Relaxed point defects in K2Sn2O3 (I213)

Each is one defect in a periodic cell, named by the atoms that it adds and removes. Nearby atoms may have rearranged, and its site needn't be the most stable one. Unless it was free, the lattice is the bulk crystal's, which may come from another functional.

One O vacancy (K32O47Sn32, charge +2), relaxed in r2SCAN+rVV10:
111
Lattice="8.2768 8.2768 -8.2768 8.2768 8.2768 8.2768 8.2768 -8.2768 -8.2768" pbc="T T T"
K 18.542 1.998 -14.553
O 16.379 0.001 -14.481
O 14.482 3.972 -12.413
O 12.236 -4.124 -10.352
K 14.409 -2.14 -10.415
O 12.529 -0.002 -10.371
O 12.228 4.128 -10.35
K 14.389 6.122 -10.425
K 10.404 1.992 -10.294
K 14.401 2.127 -10.281
O 20.512 4.139 -10.344
O 16.546 2.068 -8.435
Sn 8.302 -8.244 -8.252
O 10.328 -0.179 -8.282
Sn 12.369 0.017 -8.314
Sn 12.419 4.096 -8.309
Sn 16.509 4.109 -8.281
O 14.467 4.289 -8.29
O 10.345 8.113 -8.273
Sn 8.252 -4.158 -8.247
Sn 8.296 0.039 -8.248
O 18.609 8.114 -8.195
O 12.397 2.055 -8.125
Sn 16.613 8.3 -7.996
K 6.295 -6.13 -6.279
K 10.272 2 -6.276
K 14.545 2.124 -6.289
O 8.448 -4.136 -6.201
O 8.082 0.001 -6.202
O 16.377 -0.001 -6.206
O 8.447 4.136 -6.211
O 16.718 4.173 -6.232
K 14.446 6.045 -6.157
K 18.693 6.131 -6.18
K 6.271 -2.142 -6.133
K 10.27 -2.001 -6.138
K 6.295 6.129 -6.135
K 10.267 6.279 -6.138
Sn 16.613 8.249 -4.45
O 12.398 -2.061 -4.29
O 12.401 6.192 -4.295
O 20.692 6.211 -4.304
Sn 8.248 -4.118 -4.153
Sn 8.302 -0.042 -4.155
O 14.479 3.984 -4.157
Sn 8.25 4.157 -4.165
Sn 16.516 4.183 -4.193
Sn 8.309 8.243 -4.158
O 18.605 8.439 -4.235
Sn 4.165 -4.107 -4.114
Sn 12.421 -4.103 -4.109
Sn 12.376 -0.022 -4.103
O 10.335 0.177 -4.135
O 6.208 3.976 -4.128
Sn 12.422 4.148 -4.109
Sn 4.17 4.16 -4.114
O 16.511 6.268 -4.092
Sn 12.391 8.237 -4.102
Sn 20.681 8.248 -4.141
O 10.353 8.438 -4.145
O 14.467 12.26 -4.132
O 8.269 -2.074 -3.958
O 8.283 6.198 -3.969
K 14.409 6.13 -2.154
K 18.661 6.29 -2.172
K 14.407 -2.134 -2.136
K 2.138 -1.996 -2.139
K 10.414 -2.001 -2.127
O 4.312 0.006 -2.073
O 12.242 4.126 -2.067
K 10.412 6.271 -2.132
O 12.594 8.267 -2.06
O 12.538 -0.003 -2.048
K 2.128 2.006 -2.007
K 10.39 1.987 -1.973
K 6.124 2.148 -1.986
K 14.412 2.14 -2.004
K 10.417 10.266 -1.996
K 14.394 10.429 -1.992
O 16.555 2.078 -0.166
O 16.543 10.347 -0.175
Sn 4.105 0.042 -0.032
Sn 12.41 0.028 -0.002
O 8.229 2.011 -0.048
Sn 4.138 4.132 -0.033
Sn 8.233 4.097 0.044
Sn 12.45 4.118 -0.027
O 6.195 4.29 0.012
O 14.487 4.303 -0.009
O 10.347 8.107 0.003
Sn 8.303 8.3 0.024
Sn 12.391 8.297 -0.014
Sn 12.444 12.379 -0.025
Sn 16.525 12.391 0.019
O 14.483 12.581 0.002
O 4.114 2.088 0.152
O 12.419 2.066 0.161
O 12.413 10.341 0.161
K 10.405 2.142 2.023
K 6.171 2.229 2.01
K 10.266 10.268 1.99
K 14.548 10.417 2.001
O 8.436 4.106 2.084
K 6.265 6.149 2.147
K 10.267 6.283 2.148
O 12.41 6.209 3.984
Sn 8.233 4.16 4.134
Sn 8.302 8.247 4.116
O 10.346 8.445 4.136
Sn 12.389 8.254 4.157
O 8.275 6.201 4.295

One O vacancy (K32O47Sn32, charge +1, atomic moments summing to 0.6 μB), relaxed in r2SCAN+rVV10:
111
Lattice="8.2768 8.2768 -8.2768 8.2768 8.2768 8.2768 8.2768 -8.2768 -8.2768" pbc="T T T"
K 18.542 1.998 -14.552
O 16.39 -0.001 -14.483
O 14.492 3.987 -12.415
O 12.242 -4.125 -10.352
O 12.542 0.004 -10.386
O 12.237 4.131 -10.357
K 22.683 6.142 -10.404
K 10.413 1.985 -10.305
K 14.405 2.134 -10.289
O 20.516 4.143 -10.336
O 16.547 2.064 -8.442
Sn 8.265 -4.157 -8.259
O 10.34 -0.17 -8.298
Sn 8.3 0.028 -8.256
Sn 12.382 0.013 -8.328
Sn 8.26 4.11 -8.257
Sn 12.424 4.097 -8.314
Sn 16.518 4.107 -8.281
O 14.474 4.284 -8.295
O 10.351 8.116 -8.277
O 18.615 8.117 -8.181
O 12.403 2.055 -8.136
Sn 16.61 8.283 -7.972
K 6.311 -6.122 -6.281
K 10.274 1.99 -6.28
K 6.288 2.137 -6.28
K 14.547 2.127 -6.291
O 8.452 -4.129 -6.209
O 8.122 -0.001 -6.207
O 16.38 0 -6.208
O 8.451 4.128 -6.205
O 16.714 4.154 -6.229
K 14.447 6.038 -6.158
K 18.689 6.131 -6.166
K 6.289 -2.138 -6.134
K 10.274 -1.989 -6.137
K 6.31 6.12 -6.133
K 10.266 6.278 -6.141
Sn 16.612 8.265 -4.448
O 12.403 -2.056 -4.28
O 12.398 6.19 -4.292
O 20.71 6.208 -4.309
Sn 8.262 -4.11 -4.157
Sn 8.301 -0.028 -4.157
O 14.483 3.988 -4.152
Sn 8.264 4.154 -4.155
Sn 16.52 4.192 -4.189
Sn 8.308 8.245 -4.157
Sn 20.69 8.248 -4.157
O 18.618 8.438 -4.243
Sn 4.174 -4.102 -4.123
Sn 12.424 -4.098 -4.102
Sn 12.383 -0.014 -4.087
O 10.341 0.171 -4.119
O 6.218 3.97 -4.127
Sn 12.425 4.144 -4.108
Sn 4.179 4.155 -4.117
O 16.515 6.273 -4.103
Sn 12.393 8.236 -4.111
O 10.355 8.436 -4.141
O 14.473 12.27 -4.125
O 8.282 -2.067 -3.965
O 8.284 6.199 -3.976
K 14.418 6.138 -2.157
K 18.667 6.301 -2.191
K 6.124 -2.145 -2.145
K 2.149 -1.991 -2.145
K 10.415 -1.987 -2.113
O 4.314 0.008 -2.072
O 12.247 4.124 -2.065
K 6.135 6.134 -2.142
K 10.416 6.272 -2.134
O 12.594 8.268 -2.066
O 12.543 -0.007 -2.029
K 2.136 2.004 -2.006
K 6.138 2.139 -1.984
K 14.413 2.143 -1.998
K 10.426 10.267 -1.995
K 14.401 10.422 -1.995
K 10.391 1.975 -1.949
O 16.559 2.075 -0.16
O 16.554 10.343 -0.173
Sn 0.029 0.03 0.021
Sn 4.113 0.041 -0.027
Sn 12.412 0.028 0.018
O 8.227 1.998 -0.033
Sn 4.146 4.133 -0.032
Sn 8.241 4.081 0.046
Sn 12.457 4.121 -0.022
O 6.204 4.287 0.007
O 14.496 4.305 -0.011
O 10.347 8.113 0
Sn 8.302 8.296 0.02
Sn 12.394 8.292 -0.017
Sn 12.45 12.378 -0.016
O 14.491 12.569 0
O 4.116 2.088 0.15
O 12.433 2.068 0.171
O 12.421 10.337 0.16
K 10.409 2.146 2.023
K 6.169 2.237 2.016
K 10.266 10.264 1.984
O 8.435 4.125 2.085
K 6.269 6.149 2.148
K 10.266 6.289 2.151
O 12.42 6.216 3.979
Sn 8.241 4.168 4.138
Sn 8.302 8.256 4.116
O 10.347 8.441 4.134
Sn 12.394 8.26 4.155
O 8.273 6.211 4.301
